Relaxed surfaces of NaSbO3 (Cmcm)

Miller indices refer to the conventional cell with roughly a = 3.1 Å, b = 10.1 Å, c = 7.2 Å. A slab's termination, or an adsorbate's site, needn't be the most stable one. Unless it was free, the lattice is the bulk crystal's, which may come from another functional.

A (130) slab (10 Na, 30 O and 10 Sb atoms), relaxed in r2SCAN:
50
Lattice="6.9524 0 0 0 7.4008 0 0 0 24.9691" pbc="T T F"
O 4.408 1.85 7.15
Na 1.763 1.85 7.404
O 5.269 5.551 7.412
O 6.848 0.311 7.705
O 6.848 3.389 7.705
Na 0.982 5.551 7.716
Sb 5.003 0.074 7.886
Sb 5.003 3.626 7.886
O 3.035 3.999 8.16
O 3.035 7.102 8.16
Na 0.089 1.85 9.711
O 2.467 1.85 9.702
O 4.946 0.342 9.852
O 4.946 3.358 9.852
Sb 2.981 3.705 10.147
Sb 2.981 7.396 10.147
O 1.056 4.087 10.521
O 3.585 5.551 10.537
O 1.056 7.014 10.521
Na 6.031 5.551 10.635
O 0.532 1.85 12.038
O 3.034 0.374 12.127
Na 5.102 1.85 12.058
O 3.034 3.326 12.127
Sb 1.089 0 12.485
Sb 1.089 3.7 12.485
O 6.098 4.075 12.842
O 6.098 7.026 12.842
O 1.646 5.551 12.931
Na 4.03 5.551 12.911
Na 3.1 1.85 14.334
O 1.123 0.386 14.448
O 5.547 1.85 14.432
O 1.123 3.314 14.448
Sb 6.15 0.005 14.822
Sb 6.15 3.696 14.822
O 4.185 4.043 15.117
O 4.185 7.059 15.117
Na 2.09 5.551 15.258
O 6.664 5.551 15.267
O 6.096 0.299 16.809
O 6.096 3.402 16.809
Sb 4.128 3.775 17.083
Sb 4.128 7.327 17.083
Na 1.197 1.85 17.253
O 2.284 4.012 17.264
O 2.284 7.089 17.264
O 3.862 1.85 17.557
Na 0.416 5.551 17.565
O 4.723 5.551 17.82
